Relaxed structures from a DFT study of a free-standing 0.64 nm thick (001) film of TiSi2 (Fddd); with a the shortest axis and c the longest, 3 atomic layers

They can include metastable forms, forms that only their symmetry keeps from distorting, and reference structures, such as a clean host or a free molecule. Many lattices were held, and may come from another functional.

A film (6 Si and 3 Ti atoms), relaxed in PBEsol:
9
Lattice="4.7607 0 0 -2.3597 4.1347 0 0 0 19.3" pbc="T T F"
Ti 2.392 0.005 7.461
Si -0.017 1.356 7.486
Si 2.44 2.79 7.486
Si 2.376 1.405 9.596
Si 0.06 2.742 9.596
Ti 0.018 0.006 9.707
Ti -1.163 2.075 11.735
Si 1.342 0.76 11.766
Si 1.091 3.392 11.766

A film (6 Si and 3 Ti atoms), relaxed in PBEsol:
9
Lattice="4.7607 0 0 -2.3597 4.1347 0 0 0 19.3" pbc="T T F"
Ti 2.38 0 7.509
Si -0.024 1.444 7.51
Si 2.425 2.691 7.51
Ti 0 0 9.65
Si 2.352 1.398 9.65
Si 0.049 2.736 9.65
Si 1.266 0.695 11.79
Ti -1.18 2.067 11.791
Si 1.135 3.44 11.79

A film (6 Si and 3 Ti atoms), relaxed in r2SCAN:
9
Lattice="4.7607 0 0 -2.3597 4.1347 0 0 0 19.3" pbc="T T F"
Ti 2.395 0.007 7.447
Si -0.027 1.34 7.481
Si 2.456 2.808 7.481
Si 2.362 1.41 9.589
Si 0.07 2.738 9.589
Ti 0.016 0.007 9.729
Ti -1.164 2.074 11.723
Si 1.373 0.778 11.78
Si 1.059 3.37 11.78
